Relaxed structures: Sc3Si5

In Sc3Si5, every Sc atom was replaced by Ti, Zr or Hf. Each began in the structure of Sc3Si5, and the atoms and the lattice relaxed within its symmetry.

Sc3Si5 (P-62m), relaxed in LDA (GPAW):
{"group": "P-62m", "cell": {"a": 6.229, "c": 3.787}, "sites": [["Sc", "3f", 0, 0.3595, 0], ["Si", "2d", "1/3", "2/3", 0.5], ["Si", "3g", 0, 0.7501, 0.5]]}

Sc3Si5 (P-62m), relaxed in MS0 (VASP):
{"group": "P-62m", "cell": {"a": 6.308, "c": 3.924}, "sites": [["Sc", "3f", 0, 0.3543, 0], ["Si", "2d", "1/3", "2/3", 0.5], ["Si", "3g", 0, 0.744, 0.5]]}

Sc3Si5 (P-62m), relaxed in LAK (VASP):
{"group": "P-62m", "cell": {"a": 6.291, "c": 3.922}, "sites": [["Sc", "3f", 0, 0.3587, 0], ["Si", "2d", "1/3", "2/3", 0.5], ["Si", "3g", 0, 0.7474, 0.5]]}

Sc3Si5 (P-62m), relaxed in HSE06 (our DFT code):
{"group": "P-62m", "cell": {"a": 6.29, "c": 3.879}, "sites": [["Sc", "3f", 0, 0.3585, 0], ["Si", "2d", "1/3", "2/3", 0.5], ["Si", "3g", 0, 0.7478, 0.5]]}

Sc3Si5 (P-62m), relaxed in vdW-DF-C09 (SIESTA):
{"group": "P-62m", "cell": {"a": 6.311, "c": 3.843}, "sites": [["Sc", "3f", 0, 0.3595, 0], ["Si", "2d", "1/3", "2/3", 0.5], ["Si", "3g", 0, 0.7504, 0.5]]}

Ti3Si5 (P-62m), relaxed in r2SCAN (our DFT code):
{"group": "P-62m", "cell": {"a": 6.18, "c": 3.442}, "sites": [["Si", "2d", "1/3", "2/3", 0.5], ["Si", "3g", 0, 0.7515, 0.5], ["Ti", "3f", 0, 0.371, 0]]}

Ti3Si5 (P-62m), relaxed in PBEsol (our DFT code):
{"group": "P-62m", "cell": {"a": 6.176, "c": 3.401}, "sites": [["Si", "2d", "1/3", "2/3", 0.5], ["Si", "3g", 0, 0.7524, 0.5], ["Ti", "3f", 0, 0.3719, 0]]}

Ti3Si5 (P-62m), relaxed in LDA (GPAW):
{"group": "P-62m", "cell": {"a": 6.139, "c": 3.376}, "sites": [["Si", "2d", "1/3", "2/3", 0.5], ["Si", "3g", 0, 0.7521, 0.5], ["Ti", "3f", 0, 0.3707, 0]]}

Ti3Si5 (P-62m), relaxed in MS0 (VASP):
{"group": "P-62m", "cell": {"a": 6.166, "c": 3.493}, "sites": [["Si", "2d", "1/3", "2/3", 0.5], ["Si", "3g", 0, 0.7501, 0.5], ["Ti", "3f", 0, 0.3587, 0]]}

Ti3Si5 (P-62m), relaxed in HSE06 (our DFT code):
{"group": "P-62m", "cell": {"a": 6.177, "c": 3.404}, "sites": [["Si", "2d", "1/3", "2/3", 0.5], ["Si", "3g", 0, 0.7499, 0.5], ["Ti", "3f", 0, 0.3699, 0]]}

Ti3Si5 (P-62m), relaxed in vdW-DF-C09 (SIESTA):
{"group": "P-62m", "cell": {"a": 6.22, "c": 3.421}, "sites": [["Si", "2d", "1/3", "2/3", 0.5], ["Si", "3g", 0, 0.7529, 0.5], ["Ti", "3f", 0, 0.3737, 0]]}

Zr3Si5 (P-62m), relaxed in PBEsol (our DFT code):
{"group": "P-62m", "cell": {"a": 6.349, "c": 3.751}, "sites": [["Si", "2d", "1/3", "2/3", 0.5], ["Si", "3g", 0, 0.7469, 0.5], ["Zr", "3f", 0, 0.3542, 0]]}

Zr3Si5 (P-62m), relaxed in LDA (GPAW):
{"group": "P-62m", "cell": {"a": 6.31, "c": 3.72}, "sites": [["Si", "2d", "1/3", "2/3", 0.5], ["Si", "3g", 0, 0.7464, 0.5], ["Zr", "3f", 0, 0.3539, 0]]}

Zr3Si5 (P-62m), relaxed in MS0 (VASP):
{"group": "P-62m", "cell": {"a": 6.349, "c": 3.822}, "sites": [["Si", "2d", "1/3", "2/3", 0.5], ["Si", "3g", 0, 0.7435, 0.5], ["Zr", "3f", 0, 0.3464, 0]]}

Zr3Si5 (P-62m), relaxed in LAK (VASP):
{"group": "P-62m", "cell": {"a": 6.372, "c": 3.86}, "sites": [["Si", "2d", "1/3", "2/3", 0.5], ["Si", "3g", 0, 0.7438, 0.5], ["Zr", "3f", 0, 0.3498, 0]]}

Zr3Si5 (P-62m), relaxed in HSE06 (our DFT code):
{"group": "P-62m", "cell": {"a": 6.356, "c": 3.785}, "sites": [["Si", "2d", "1/3", "2/3", 0.5], ["Si", "3g", 0, 0.7451, 0.5], ["Zr", "3f", 0, 0.3509, 0]]}

Zr3Si5 (P-62m), relaxed in vdW-DF-C09 (SIESTA):
{"group": "P-62m", "cell": {"a": 6.39, "c": 3.769}, "sites": [["Si", "2d", "1/3", "2/3", 0.5], ["Si", "3g", 0, 0.7472, 0.5], ["Zr", "3f", 0, 0.353, 0]]}

Hf3Si5 (P-62m), relaxed in PBEsol (our DFT code):
{"group": "P-62m", "cell": {"a": 6.31, "c": 3.708}, "sites": [["Hf", "3f", 0, 0.3557, 0], ["Si", "2d", "1/3", "2/3", 0.5], ["Si", "3g", 0, 0.7498, 0.5]]}

Hf3Si5 (P-62m), relaxed in LDA (GPAW):
{"group": "P-62m", "cell": {"a": 6.277, "c": 3.68}, "sites": [["Hf", "3f", 0, 0.356, 0], ["Si", "2d", "1/3", "2/3", 0.5], ["Si", "3g", 0, 0.7493, 0.5]]}

Hf3Si5 (P-62m), relaxed in MS0 (VASP):
{"group": "P-62m", "cell": {"a": 6.299, "c": 3.743}, "sites": [["Hf", "3f", 0, 0.3497, 0], ["Si", "2d", "1/3", "2/3", 0.5], ["Si", "3g", 0, 0.7474, 0.5]]}

Hf3Si5 (P-62m), relaxed in LAK (VASP):
{"group": "P-62m", "cell": {"a": 6.323, "c": 3.788}, "sites": [["Hf", "3f", 0, 0.3537, 0], ["Si", "2d", "1/3", "2/3", 0.5], ["Si", "3g", 0, 0.7482, 0.5]]}

Hf3Si5 (P-62m), relaxed in HSE06 (our DFT code):
{"group": "P-62m", "cell": {"a": 6.327, "c": 3.756}, "sites": [["Hf", "3f", 0, 0.352, 0], ["Si", "2d", "1/3", "2/3", 0.5], ["Si", "3g", 0, 0.7482, 0.5]]}

Hf3Si5 (P-62m), relaxed in vdW-DF-C09 (SIESTA):
{"group": "P-62m", "cell": {"a": 6.355, "c": 3.719}, "sites": [["Hf", "3f", 0, 0.3551, 0], ["Si", "2d", "1/3", "2/3", 0.5], ["Si", "3g", 0, 0.7497, 0.5]]}

Ti3Si5 (P-62m), held on the lattice of Sc3Si5, relaxed in r2SCAN (our DFT code):
{"group": "P-62m", "cell": {"a": 6.3, "c": 3.886}, "sites": [["Si", "2d", "1/3", "2/3", 0.5], ["Si", "3g", 0, 0.753, 0.5], ["Ti", "3f", 0, 0.3488, 0]]}

Ti3Si5 (P-62m), held on the lattice of Sc3Si5, relaxed in PBEsol (our DFT code):
{"group": "P-62m", "cell": {"a": 6.266, "c": 3.833}, "sites": [["Si", "2d", "1/3", "2/3", 0.5], ["Si", "3g", 0, 0.7543, 0.5], ["Ti", "3f", 0, 0.3533, 0]]}

Ti3Si5 (P-62m), held on the lattice of Sc3Si5, relaxed in LDA (GPAW):
{"group": "P-62m", "cell": {"a": 6.229, "c": 3.787}, "sites": [["Si", "2d", "1/3", "2/3", 0.5], ["Si", "3g", 0, 0.7538, 0.5], ["Ti", "3f", 0, 0.3534, 0]]}

Ti3Si5 (P-62m), held on the lattice of Sc3Si5, relaxed in MS0 (VASP):
{"group": "P-62m", "cell": {"a": 6.315, "c": 3.923}, "sites": [["Si", "2d", "1/3", "2/3", 0.5], ["Si", "3g", 0, 0.7492, 0.5], ["Ti", "3f", 0, 0.3374, 0]]}

Ti3Si5 (P-62m), held on the lattice of Sc3Si5, relaxed in LAK (VASP):
{"group": "P-62m", "cell": {"a": 6.291, "c": 3.922}, "sites": [["Si", "2d", "1/3", "2/3", 0.5], ["Si", "3g", 0, 0.7522, 0.5], ["Ti", "3f", 0, 0.348, 0]]}

Ti3Si5 (P-62m), held on the lattice of Sc3Si5, relaxed in HSE06 (our DFT code):
{"group": "P-62m", "cell": {"a": 6.29, "c": 3.879}, "sites": [["Si", "2d", "1/3", "2/3", 0.5], ["Si", "3g", 0, 0.7539, 0.5], ["Ti", "3f", 0, 0.3433, 0]]}

Ti3Si5 (P-62m), held on the lattice of Sc3Si5, relaxed in vdW-DF-C09 (SIESTA):
{"group": "P-62m", "cell": {"a": 6.311, "c": 3.842}, "sites": [["Si", "2d", "1/3", "2/3", 0.5], ["Si", "3g", 0, 0.754, 0.5], ["Ti", "3f", 0, 0.3547, 0]]}
